Relaxed structures from a DFT study of interstitial H in amorphous In-Ga-Zn oxide (In:Ga:Zn = 2:3:1)

They can include metastable forms and reference structures, such as a clean host or a free molecule. Learned potentials proposed many of the starting structures, and made any amorphous part.

A periodic cell (Ga36HIn24O102Zn12, charge -1), relaxed in HSE06:
175
Lattice="13.0269 0 0 0 13.0269 0 0 0 13.0269" pbc="T T T"
O 0.713 0.613 0.121
O 9.528 1.715 0.058
O 6.532 5.993 0.088
Ga 9.547 8.771 0.235
Ga 3.393 9.806 0.222
O 11.254 9.651 0.41
O 3.029 8.035 0.477
Ga 9.943 0.048 0.642
O 3.215 0.152 0.698
Zn 6.454 9.088 0.709
Ga 1.776 12.031 0.884
O 8.484 12.082 0.958
Ga 4.848 12.402 1.043
In 4.394 3.973 1.072
O 6.051 10.969 1.108
O 6.056 2.65 1.158
In 9.944 3.377 1.323
O 12.011 2.934 1.418
O 2.536 3.108 1.401
Ga 12.587 4.788 1.416
O 0.548 6.387 1.361
O 3.272 10.891 1.776
Ga 6.602 6.191 1.908
O 9.385 8.168 1.938
In 12.679 1.001 1.962
Zn 3.857 7.425 2.137
O 5.828 7.862 2.129
O 0.387 11.871 2.109
O 10.83 5.167 2.205
In 12.369 10.063 2.192
O 10.764 0.353 2.276
O 5.924 0.125 2.44
Ga 7.308 11.755 2.435
O 8.175 5.541 2.533
Ga 6.643 1.802 2.688
O 8.519 2.505 2.698
O 5.32 5.022 2.652
Ga 9.717 6.561 2.814
Ga 1.779 3.084 3.047
O 2.881 6.005 3.012
O 0.907 9.009 3.01
O 0.489 4.376 3.164
O 7.418 10.012 3.253
O 1.095 1.395 3.372
In 1.033 6.904 3.354
O 10.759 10.232 3.494
In 2.656 10.241 3.611
Ga 9.097 9.348 3.706
O 3.732 8.473 3.821
O 8.117 12.722 3.839
Zn 5.668 9.326 3.938
In 9.681 1.093 3.996
Ga 4.064 5.056 4.025
In 7.938 4.077 4.118
O 12.186 6.574 4.095
O 6.192 2.764 4.205
O 3.187 3.417 4.259
In 11.781 4.509 4.306
O 9.548 7.635 4.353
O 11.189 2.451 4.582
O 4.61 10.884 4.555
O 9.791 4.839 4.899
O 1.569 11.185 5.006
In 1.145 0.186 5.096
Zn 11.449 7.937 5.121
Zn 11.149 11.162 5.149
O 3.308 0.495 5.254
O 7.179 5.575 5.269
O 8.522 2.326 5.524
O 1.66 7.202 5.532
Ga 3.475 7.755 5.544
O 4.327 5.902 5.632
O 8.859 10.116 5.581
Ga 4.601 12.299 5.649
Ga 3.166 2.261 5.696
O 9.948 12.744 5.752
Zn 9.026 6.375 5.947
O 5.317 8.298 5.943
In 7.974 12.049 5.881
O 12.436 12.537 5.894
O 6.182 0.117 6.046
O 12.03 9.573 6.054
O 1.393 2.034 6.187
In 6.577 2.146 6.197
Ga 6.23 6.68 6.312
In 10.208 3.191 6.364
O 12.175 4.358 6.583
In 1.02 10.009 6.628
O 2.989 9.204 6.715
O 10.724 7.174 6.792
O 4.527 2.698 6.876
O 2.007 4.567 6.992
O 7.774 7.518 6.985
Ga 8.016 9.278 7.019
Ga 11.181 0.141 7.068
Ga 0.598 3.368 7.149
Ga 1.508 6.34 7.142
Ga 4.765 9.685 7.226
O 6.549 10.405 7.179
O 4.265 11.594 7.454
In 4.044 4.841 7.605
O 11.036 1.815 7.71
O 9.476 4.647 7.734
O 5.881 5.77 7.903
In 11.095 8.892 7.908
O 1.233 11.696 7.913
O 3.099 6.725 8.04
O 8.112 12.59 8.094
O 7.113 2.763 8.152
In 11.291 5.741 8.17
O 0.229 6.688 8.371
O 9.226 9.639 8.383
O 11.203 11.941 8.508
O 13.012 9.417 8.57
Zn 6.197 11.852 8.569
Ga 2.905 12.107 8.598
O 2.873 0.962 8.708
Ga 4.491 1.93 8.689
O 0.421 2.892 8.907
Ga 8.253 4.007 8.922
O 4.819 8.995 9.016
O 5.605 0.627 9.19
Ga 12.892 11.578 9.159
O 4.108 3.604 9.298
In 7.612 1.15 9.544
Zn 11.193 2.59 9.47
Ga 6.417 6.394 9.534
Ga 3.584 7.711 9.483
In 9.274 11.474 9.476
O 10.83 7.442 9.55
Ga 1.437 1.571 9.674
Ga 0.39 7.962 9.726
O 9.242 2.672 9.883
O 11.512 4.701 9.953
O 7.285 7.944 9.996
O 0.336 0.16 10.133
O 7.645 5.198 10.176
O 2.931 11.412 10.23
Zn 9.19 8.363 10.267
O 2.135 8.543 10.315
O 6.739 10.899 10.28
O 4.684 6.438 10.355
Ga 6.054 9.24 10.475
O 10.097 10.104 10.85
O 12.955 10.675 10.794
O 1.677 5.408 10.949
O 8.586 12.839 10.893
In 0.164 3.909 11.025
Ga 1.769 10.328 11.006
In 3.412 4.3 11.087
O 11.878 2.223 11.239
O 1.843 2.548 11.198
O 7.129 2.358 11.304
In 11.266 6.307 11.404
O 12.953 7.583 11.451
Ga 8.894 2.721 11.709
Ga 12.522 0.626 11.752
Ga 11.474 10.629 11.901
Zn 8.128 5.758 12.098
O 9.554 7.265 12.093
O 5.342 8.709 12.077
In 7.359 11.649 12.221
O 4.294 2.773 12.253
Zn 4.93 6.854 12.34
H 4.121 10.78 12.285
O 11.268 12.429 12.441
Ga 5.879 1.854 12.497
O 5.804 0.051 12.562
O 9.275 4.292 12.572
O 12.346 4.977 12.595
In 1.548 6.689 12.633
O 8.026 9.595 12.71
O 1.61 10.481 12.823
Zn 2.51 1.781 12.934
O 3.634 5.476 12.856

A periodic cell (Ga36HIn24O102Zn12, charge -1), relaxed in r2SCAN:
175
Lattice="13.0269 0 0 0 13.0269 0 0 0 13.0269" pbc="T T T"
O 6.538 6.074 0.021
O 9.52 1.735 0.079
Ga 9.529 8.828 0.166
O 0.562 0.762 0.407
Ga 2.304 9.824 0.372
O 11.185 9.618 0.499
Ga 9.922 0.029 0.596
O 2.753 8.055 0.586
O 0.63 10.767 0.589
O 3.101 0.242 0.837
In 4.41 4.058 1.001
O 8.404 12.127 0.957
O 6.057 2.69 1.118
O 5.934 11.006 1.073
Ga 4.737 12.448 1.064
Zn 6.743 9.208 1.157
O 2.523 3.272 1.321
In 9.807 3.483 1.332
Ga 1.539 12.324 1.305
O 11.874 3.082 1.396
Ga 12.523 4.893 1.396
O 0.451 6.502 1.366
O 3.053 10.918 1.716
Ga 6.623 6.195 1.859
O 9.137 8.195 1.862
Zn 3.821 7.478 2.082
O 10.792 5.284 2.164
O 5.807 7.836 2.152
In 12.428 10.232 2.244
O 10.695 0.301 2.269
In 12.48 1.314 2.281
O 5.867 0.175 2.445
O 8.194 5.472 2.431
Ga 7.235 11.823 2.437
O 5.39 5.001 2.614
Ga 6.578 1.865 2.672
O 8.46 2.493 2.7
Ga 9.65 6.629 2.72
O 0.422 12.21 2.837
O 2.911 5.966 2.922
Ga 1.845 3.28 3
O 0.471 4.474 3.109
O 0.915 9.075 3.136
O 7.375 9.982 3.107
In 1.059 6.934 3.342
O 1.151 1.642 3.379
O 10.743 10.237 3.487
Ga 9.075 9.37 3.678
In 2.697 10.233 3.656
O 3.729 8.429 3.825
O 8.082 12.642 3.884
In 9.619 1.035 3.978
Ga 4.127 5.087 3.972
Zn 5.672 9.243 3.985
In 7.933 4.081 4.119
O 12.219 6.592 4.133
O 6.168 2.799 4.227
O 3.224 3.48 4.254
In 11.787 4.547 4.287
O 9.559 7.644 4.29
O 11.235 2.385 4.399
O 4.696 10.879 4.469
In 1.142 0.105 4.845
O 9.802 4.777 4.905
O 3.379 0.511 5.004
O 7.245 5.722 5.123
Zn 11.468 7.982 5.08
Zn 11.199 11.167 5.112
O 1.863 11.214 5.208
O 8.544 2.27 5.506
O 1.706 7.085 5.488
O 8.806 10.051 5.54
Ga 3.148 2.213 5.606
O 4.408 5.892 5.592
Ga 3.483 7.704 5.559
Ga 4.592 12.306 5.566
O 10.001 12.698 5.772
Zn 9.062 6.386 5.904
O 5.372 8.31 5.879
In 8.004 12.015 5.947
O 12.532 12.43 5.912
O 6.189 0.077 6.073
O 12.036 9.577 6.05
O 1.417 1.889 6.178
In 6.581 2.101 6.195
In 10.269 3.108 6.315
Ga 6.26 6.678 6.282
O 12.205 4.266 6.543
O 10.729 7.155 6.74
O 3.008 9.134 6.732
In 1.026 10.055 6.686
O 4.513 2.619 6.836
O 2.009 4.459 6.971
Ga 8.035 9.244 7.039
Ga 11.283 0.04 7.096
Ga 0.618 3.23 7.124
Ga 1.508 6.236 7.1
O 7.796 7.476 7.062
Ga 4.78 9.703 7.144
O 6.587 10.404 7.176
O 4.277 11.588 7.363
In 4.086 4.743 7.513
O 11.107 1.748 7.674
O 9.507 4.585 7.676
O 5.934 5.699 7.839
O 3.153 6.62 7.922
In 11.104 8.862 7.901
O 7.13 2.735 8.138
In 11.306 5.698 8.121
O 1.282 11.66 8.064
O 8.194 12.555 8.136
O 0.239 6.675 8.316
O 9.236 9.64 8.419
Zn 6.225 11.869 8.509
O 12.997 9.414 8.588
O 11.304 11.916 8.603
Ga 2.989 12.062 8.616
Ga 4.495 1.886 8.674
O 2.897 0.909 8.764
O 0.429 2.789 8.905
Ga 8.301 3.965 8.886
O 4.924 8.88 8.864
O 5.63 0.595 9.173
O 4.154 3.574 9.261
Ga 3.658 7.614 9.341
Ga 12.978 11.481 9.334
Zn 11.239 2.507 9.45
In 7.644 1.116 9.546
Ga 6.487 6.365 9.454
O 10.785 7.376 9.498
In 9.387 11.463 9.586
Ga 1.446 1.488 9.73
Ga 0.473 7.956 9.684
O 9.283 2.623 9.857
O 11.52 4.653 9.917
O 7.708 5.182 10.125
O 7.307 7.907 10.083
O 2.237 8.445 10.13
O 6.75 10.927 10.237
O 3.293 11.244 10.166
O 0.413 0.087 10.331
O 4.76 6.403 10.304
Zn 9.242 8.379 10.263
Ga 6.099 9.267 10.281
O 1.686 5.383 10.857
O 10.289 10.06 10.914
O 0.216 10.548 10.919
In 0.175 3.872 10.987
In 3.44 4.325 11.022
O 8.585 12.819 10.965
Ga 2.172 10.182 11.071
O 1.847 2.516 11.229
O 11.87 2.196 11.257
O 7.152 2.341 11.293
In 11.273 6.304 11.345
O 12.971 7.588 11.391
Ga 8.934 2.708 11.687
Ga 12.527 0.636 11.903
O 5.177 8.818 11.872
Zn 8.142 5.806 12.027
Ga 11.738 10.546 12.038
O 9.559 7.282 12.068
H 4.402 9.368 12.068
O 4.305 2.832 12.222
In 7.255 11.653 12.232
Zn 4.963 6.892 12.262
O 11.276 12.38 12.45
O 5.665 0.067 12.543
Ga 5.865 1.869 12.466
O 9.279 4.326 12.504
O 12.455 5.042 12.549
In 1.482 6.596 12.61
O 7.924 9.596 12.708
O 3.633 5.583 12.794
Zn 2.441 1.843 12.989

A periodic cell (Ga36HIn24O102Zn12, charge -1), relaxed in HSE06:
175
Lattice="13.0269 0 0 0 13.0269 0 0 0 13.0269" pbc="T T T"
O 6.56 6.109 0.033
O 9.518 1.725 0.068
Ga 9.527 8.814 0.175
O 0.591 0.727 0.385
Ga 2.283 9.781 0.369
O 11.177 9.617 0.484
Ga 9.932 0.032 0.604
O 2.747 8.018 0.578
O 0.614 10.739 0.577
O 3.124 0.196 0.837
O 8.418 12.125 0.943
In 4.4 4.038 1.007
Ga 4.789 12.485 1.049
O 6.06 2.702 1.111
O 5.941 11.027 1.084
Zn 6.74 9.225 1.165
In 9.826 3.453 1.327
Ga 1.561 12.27 1.296
O 11.879 3.059 1.409
O 2.538 3.232 1.351
Ga 12.501 4.881 1.404
O 0.456 6.465 1.363
O 3 10.866 1.725
Ga 6.605 6.202 1.869
O 9.157 8.187 1.869
Zn 3.813 7.475 2.096
In 12.517 1.27 2.224
O 10.771 5.263 2.171
O 5.8 7.847 2.158
In 12.426 10.219 2.231
O 10.699 0.339 2.27
O 5.908 0.203 2.429
Ga 7.262 11.838 2.43
O 8.166 5.499 2.474
O 5.347 5.021 2.6
Ga 6.601 1.894 2.667
O 8.474 2.514 2.702
Ga 9.642 6.621 2.734
O 0.421 12.206 2.807
O 2.887 5.977 2.946
Ga 1.829 3.267 3.015
O 0.452 4.453 3.112
O 0.89 9.053 3.125
O 7.391 9.997 3.102
In 1.041 6.925 3.339
O 1.119 1.637 3.395
O 10.755 10.246 3.48
Ga 9.087 9.38 3.676
In 2.67 10.216 3.661
O 3.715 8.437 3.829
O 8.107 12.66 3.875
In 9.632 1.058 3.988
Ga 4.104 5.088 3.979
Zn 5.661 9.263 3.982
In 7.951 4.092 4.135
O 12.221 6.574 4.136
O 6.19 2.813 4.224
O 3.213 3.476 4.26
In 11.785 4.538 4.304
O 9.57 7.657 4.29
O 11.206 2.413 4.452
O 4.671 10.884 4.474
In 1.143 0.109 4.85
O 9.806 4.794 4.918
O 3.368 0.509 5.034
Zn 11.474 7.968 5.088
Zn 11.212 11.169 5.114
O 7.243 5.701 5.159
O 1.813 11.201 5.184
O 8.54 2.287 5.51
O 1.704 7.082 5.494
O 8.791 10.072 5.53
Ga 3.147 2.217 5.619
O 4.399 5.894 5.592
Ga 3.477 7.704 5.555
Ga 4.597 12.309 5.571
O 10.004 12.704 5.771
Zn 9.06 6.403 5.905
O 5.361 8.312 5.877
In 8.013 12.034 5.932
O 12.526 12.463 5.899
O 6.199 0.086 6.045
O 12.047 9.575 6.055
O 1.417 1.902 6.181
In 6.584 2.106 6.189
In 10.26 3.121 6.328
Ga 6.258 6.688 6.283
O 12.213 4.272 6.556
O 3.002 9.139 6.722
In 1.031 10.052 6.689
O 4.517 2.629 6.841
O 10.737 7.153 6.753
O 2.02 4.461 6.989
O 7.792 7.503 7.04
Ga 8.035 9.267 7.033
Ga 11.283 0.062 7.086
Ga 0.623 3.239 7.133
Ga 1.516 6.235 7.101
Ga 4.775 9.706 7.14
O 6.579 10.408 7.173
O 4.27 11.591 7.361
In 4.09 4.755 7.527
O 11.09 1.757 7.678
O 9.529 4.581 7.702
O 5.925 5.721 7.841
O 3.154 6.622 7.927
In 11.111 8.856 7.896
O 7.153 2.736 8.126
In 11.319 5.699 8.126
O 1.284 11.648 8.058
O 8.193 12.554 8.125
O 0.248 6.672 8.316
O 9.256 9.655 8.395
Zn 6.235 11.862 8.521
O 12.991 9.41 8.582
O 11.313 11.94 8.593
Ga 2.985 12.066 8.615
Ga 4.488 1.891 8.668
O 2.896 0.913 8.772
O 0.43 2.789 8.909
Ga 8.308 3.965 8.894
O 4.915 8.9 8.863
O 5.64 0.611 9.145
O 4.148 3.577 9.269
Ga 3.664 7.624 9.335
Ga 12.977 11.484 9.323
In 7.645 1.118 9.53
Zn 11.233 2.516 9.453
Ga 6.491 6.374 9.454
O 10.801 7.385 9.497
In 9.408 11.477 9.555
Ga 1.442 1.493 9.732
Ga 0.477 7.957 9.674
O 9.278 2.625 9.87
O 11.534 4.668 9.924
O 7.707 5.188 10.121
O 7.314 7.921 10.057
O 2.235 8.453 10.106
O 3.26 11.266 10.175
O 0.417 0.085 10.319
O 4.77 6.427 10.292
Zn 9.253 8.391 10.26
Ga 6.092 9.262 10.283
O 6.724 10.925 10.254
O 1.675 5.346 10.908
O 10.285 10.084 10.892
O 0.202 10.554 10.909
O 8.578 12.809 10.927
In 0.155 3.864 11.014
In 3.411 4.274 11.038
Ga 2.159 10.179 11.066
O 1.836 2.508 11.239
O 11.887 2.181 11.252
O 7.145 2.337 11.276
In 11.293 6.322 11.336
O 12.996 7.57 11.383
Ga 8.913 2.703 11.692
Ga 12.541 0.62 11.89
O 5.173 8.807 11.867
Zn 8.153 5.805 12.034
Ga 11.726 10.551 12.029
O 9.577 7.283 12.059
H 4.397 9.349 12.057
O 4.292 2.798 12.233
Zn 4.975 6.865 12.246
In 7.282 11.651 12.218
O 5.708 0.076 12.536
Ga 5.873 1.878 12.461
O 9.239 4.301 12.535
O 11.284 12.384 12.459
O 12.405 5.029 12.557
In 1.481 6.58 12.619
O 7.935 9.601 12.72
O 3.657 5.541 12.778
Zn 2.453 1.811 13.002

A periodic cell (Ga36HIn24O102Zn12, charge -1), relaxed in r2SCAN:
175
Lattice="13.0269 0 0 0 13.0269 0 0 0 13.0269" pbc="T T T"
O 3.108 12.84 0.012
O 9.547 1.764 0.089
O 6.706 6.536 0.138
Ga 9.449 8.806 0.19
O 3.279 7.756 0.311
O 0.618 0.785 0.419
O 11.114 9.649 0.439
O 0.719 10.847 0.352
Ga 9.909 0.083 0.642
O 8.409 12.103 0.925
O 4.86 10.23 1.004
In 4.622 3.707 1.106
Zn 6.533 9.119 1.098
Ga 4.573 12.075 1.153
O 6.123 2.229 1.262
In 9.862 3.511 1.341
O 0.616 6.478 1.269
Ga 1.469 12.261 1.267
O 2.68 3.03 1.408
O 11.929 3.075 1.436
Ga 12.578 4.922 1.361
Ga 6.655 6.206 1.94
O 9.183 8.186 1.898
Zn 3.905 7.461 2.107
In 12.43 10.221 2.076
O 10.858 5.302 2.16
O 10.636 0.339 2.319
In 12.478 1.264 2.281
O 2.999 11.863 2.284
O 5.878 7.818 2.437
O 5.818 12.765 2.41
O 8.241 5.466 2.453
Ga 7.434 11.83 2.483
O 5.492 4.891 2.645
O 8.561 2.522 2.727
O 0.2 12.162 2.71
Ga 9.693 6.605 2.761
Ga 6.698 1.472 2.871
O 2.986 5.979 2.938
Ga 1.867 3.222 3.016
O 0.925 9.094 2.983
O 7.373 10.059 2.971
O 0.541 4.482 3.076
In 1.118 6.941 3.289
O 1.158 1.575 3.374
O 10.75 10.248 3.411
Ga 9.097 9.351 3.597
In 2.62 10.295 3.584
O 7.91 0.016 3.805
O 3.643 8.518 3.78
In 9.698 1.159 4.043
Ga 4.175 5.052 3.97
O 12.257 6.623 4.045
Zn 5.649 9.227 3.998
In 7.915 4.03 4.078
O 6.188 2.617 4.236
O 3.236 3.464 4.274
In 11.837 4.567 4.267
O 9.581 7.656 4.304
O 11.333 2.422 4.485
In 1.162 0.148 4.898
O 9.839 4.787 4.873
Zn 11.514 7.989 5.041
O 4.728 10.716 4.983
Zn 11.293 11.201 4.992
O 3.375 0.53 5.122
O 7.246 5.606 5.154
O 1.791 11.233 5.168
O 8.669 10.107 5.382
O 1.712 7.048 5.454
Ga 3.474 7.702 5.528
O 8.567 2.32 5.564
O 4.416 5.862 5.593
Ga 3.164 2.257 5.678
O 9.962 12.682 5.687
O 5.359 8.251 5.835
Ga 4.542 12.342 5.754
Zn 9.084 6.359 5.89
In 7.956 12.056 5.944
O 12.496 12.502 5.886
O 12.068 9.604 5.999
O 6.169 0.114 6.139
O 1.411 1.942 6.188
Ga 6.253 6.632 6.249
In 6.596 2.148 6.256
In 10.291 3.185 6.351
O 12.23 4.309 6.56
O 10.789 7.147 6.698
O 2.969 9.135 6.685
In 1.055 10.071 6.693
O 4.524 2.648 6.904
O 7.808 7.489 6.933
Ga 8.01 9.256 6.929
O 2.041 4.472 7.043
Ga 4.756 9.78 6.964
Ga 11.221 0.065 7.062
Ga 1.55 6.261 7.106
O 6.599 10.439 7.143
Ga 0.63 3.272 7.163
In 4.107 4.78 7.619
O 4.242 11.628 7.593
O 11.005 1.745 7.716
O 9.515 4.644 7.709
O 5.998 5.665 7.83
In 11.137 8.865 7.841
O 3.196 6.678 7.896
In 11.348 5.731 8.123
O 1.319 11.652 8.104
O 8.182 12.633 8.07
O 7.144 2.773 8.188
O 0.277 6.698 8.327
O 9.268 9.673 8.252
Zn 6.195 11.888 8.488
O 11.296 11.89 8.531
O 13.017 9.431 8.57
Ga 4.473 1.878 8.728
O 2.868 0.925 8.812
O 4.838 9.003 8.775
O 0.378 2.799 8.923
Ga 8.313 4.019 8.921
Ga 2.948 12.055 8.878
O 5.627 0.601 9.239
O 4.167 3.561 9.34
Ga 12.965 11.485 9.312
Ga 3.675 7.671 9.36
In 9.347 11.466 9.421
In 7.65 1.146 9.541
Zn 11.208 2.531 9.497
Ga 6.484 6.372 9.455
O 10.757 7.415 9.461
Ga 1.386 1.49 9.737
Ga 0.543 8.008 9.676
O 9.239 2.68 9.937
O 11.54 4.683 9.915
O 7.321 7.959 9.904
O 6.845 10.892 10.123
O 7.694 5.202 10.185
O 4.789 6.43 10.249
Zn 9.199 8.387 10.182
Ga 6.05 9.266 10.183
O 0.294 0.108 10.31
O 2.25 8.252 10.315
O 2.803 11.651 10.636
O 10.063 10.118 10.905
O 0.017 10.536 10.917
O 8.669 12.828 10.874
In 0.161 3.912 11.066
O 1.775 5.279 11.112
O 1.816 2.496 11.243
In 3.491 4.09 11.185
O 11.876 2.234 11.299
In 11.24 6.352 11.312
O 7.09 2.14 11.408
O 12.922 7.613 11.353
O 5.134 8.805 11.689
Ga 1.762 10.497 11.736
Ga 8.812 2.717 11.756
Ga 12.511 0.664 11.927
O 9.533 7.342 12.032
Ga 11.518 10.615 11.966
Zn 8.118 5.874 12.074
In 7.455 11.572 12.062
H 3.185 12.546 12.086
Zn 4.994 6.85 12.232
O 4.311 2.402 12.305
In 1.541 6.836 12.477
O 11.243 12.431 12.5
Ga 5.872 1.461 12.576
O 9.107 4.321 12.589
O 12.245 5.03 12.563
Ga 3.721 9.489 12.679
O 5.759 12.656 12.685
O 4.195 5.171 12.778
O 7.835 9.625 12.822
Zn 2.445 1.748 12.97

A periodic cell (Ga36HIn24O102Zn12, charge -1), relaxed in HSE06:
175
Lattice="13.0269 0 0 0 13.0269 0 0 0 13.0269" pbc="T T T"
O 3.105 12.779 0.005
O 9.558 1.764 0.076
O 6.715 6.671 0.152
Ga 9.462 8.802 0.211
O 3.283 7.676 0.262
O 0.716 10.803 0.294
O 0.629 0.759 0.39
O 11.122 9.654 0.42
Ga 9.909 0.092 0.654
Zn 6.378 8.892 0.712
O 8.421 12.1 0.923
O 4.796 10.16 0.989
In 4.634 3.636 1.137
Ga 4.569 12.001 1.157
Ga 1.47 12.204 1.209
O 6.12 2.164 1.292
In 9.88 3.488 1.339
O 0.585 6.462 1.294
O 2.683 3.005 1.431
O 11.938 3.053 1.442
Ga 12.553 4.905 1.379
O 9.242 8.193 1.913
Ga 6.621 6.233 1.953
Zn 3.887 7.502 2.111
In 12.402 10.212 2.054
In 12.506 1.214 2.233
O 10.835 5.283 2.177
O 10.638 0.379 2.322
O 2.976 11.824 2.267
O 5.847 7.853 2.387
O 5.804 12.692 2.414
O 8.196 5.516 2.49
Ga 7.442 11.799 2.475
O 5.444 4.911 2.621
O 0.18 12.126 2.618
O 8.596 2.57 2.735
Ga 9.681 6.605 2.773
Ga 6.687 1.419 2.908
O 0.886 9.073 2.946
Ga 1.842 3.19 3.027
O 2.961 6.03 2.955
O 0.525 4.454 3.085
O 7.422 10.089 3.097
In 1.09 6.936 3.301
O 1.122 1.548 3.403
O 10.763 10.255 3.417
Ga 9.114 9.366 3.624
In 2.528 10.292 3.555
O 7.911 0.059 3.747
O 3.631 8.583 3.77
Zn 5.662 9.282 3.934
In 9.697 1.198 4.043
Ga 4.14 5.071 3.961
In 7.925 4.04 4.081
O 12.261 6.598 4.08
O 6.199 2.61 4.236
O 3.224 3.467 4.265
In 11.827 4.556 4.286
O 9.585 7.664 4.313
O 11.307 2.454 4.548
O 9.837 4.808 4.891
In 1.175 0.176 4.971
O 4.765 10.726 5.047
Zn 11.284 11.2 5.016
Zn 11.503 7.979 5.056
O 1.735 11.232 5.144
O 3.378 0.537 5.168
O 7.237 5.565 5.201
O 1.719 7.087 5.449
Ga 3.484 7.738 5.502
O 8.769 10.135 5.454
O 8.564 2.352 5.567
O 4.402 5.876 5.577
Ga 3.18 2.279 5.683
O 9.945 12.727 5.68
O 5.358 8.255 5.807
Ga 4.574 12.363 5.772
Zn 9.072 6.372 5.895
O 12.472 12.552 5.874
O 12.087 9.602 6.003
In 7.972 12.053 5.966
O 6.207 0.136 6.11
O 1.431 1.971 6.204
Ga 6.241 6.643 6.237
In 6.612 2.167 6.258
In 10.278 3.208 6.369
O 12.234 4.322 6.581
O 10.784 7.155 6.723
O 2.982 9.15 6.689
In 1.072 10.061 6.695
O 4.535 2.668 6.908
O 7.793 7.509 6.918
Ga 8.038 9.268 6.949
Ga 4.784 9.805 6.921
O 2.053 4.49 7.029
Ga 11.202 0.107 7.053
Ga 1.563 6.275 7.084
O 6.63 10.451 7.144
Ga 0.639 3.3 7.175
In 4.108 4.794 7.629
O 4.26 11.649 7.605
O 10.982 1.771 7.737
O 9.538 4.64 7.757
O 5.98 5.692 7.829
In 11.147 8.871 7.837
O 3.198 6.678 7.884
In 11.363 5.74 8.131
O 1.324 11.653 8.087
O 8.19 12.633 8.083
O 7.165 2.776 8.19
O 0.294 6.695 8.314
O 9.29 9.667 8.283
O 13.018 9.431 8.549
Zn 6.201 11.876 8.515
O 11.297 11.919 8.51
Ga 4.472 1.886 8.722
O 2.871 0.931 8.823
O 4.862 9.034 8.769
O 0.402 2.821 8.928
Ga 8.31 4.027 8.944
Ga 2.949 12.06 8.869
O 5.64 0.622 9.213
O 4.153 3.564 9.346
Ga 3.678 7.712 9.303
Ga 12.961 11.504 9.284
Ga 6.491 6.396 9.442
In 9.373 11.483 9.413
In 7.65 1.149 9.544
Zn 11.181 2.566 9.517
O 10.791 7.428 9.471
Ga 0.555 8.011 9.649
Ga 1.384 1.499 9.734
O 11.568 4.705 9.928
O 7.34 7.969 9.904
O 9.21 2.696 9.983
O 6.823 10.89 10.148
O 7.672 5.214 10.193
O 4.798 6.508 10.225
O 2.258 8.314 10.236
Zn 9.226 8.412 10.187
Ga 6.058 9.257 10.191
O 0.287 0.118 10.289
O 2.785 11.647 10.619
O 10.082 10.15 10.892
O 0.001 10.544 10.876
O 8.666 12.823 10.858
In 0.166 3.915 11.083
In 3.488 4.001 11.215
O 1.806 5.234 11.211
O 11.902 2.242 11.292
O 1.813 2.481 11.253
In 11.265 6.373 11.308
O 12.966 7.596 11.336
O 7.059 2.088 11.43
Ga 1.748 10.463 11.676
Ga 8.747 2.718 11.792
O 5.214 8.813 11.765
Ga 12.511 0.663 11.906
O 9.559 7.343 12.038
Ga 11.528 10.634 11.959
Zn 8.115 5.905 12.089
In 7.483 11.569 12.058
H 3.172 12.498 12.079
Zn 4.96 6.787 12.197
O 4.293 2.319 12.34
In 1.498 6.806 12.517
O 11.249 12.444 12.507
Ga 5.859 1.396 12.605
O 12.237 5.038 12.572
Ga 3.679 9.441 12.648
O 9.006 4.308 12.653
O 4.37 5.042 12.725
O 5.769 12.597 12.703
O 7.877 9.638 12.805
Zn 2.444 1.706 12.986
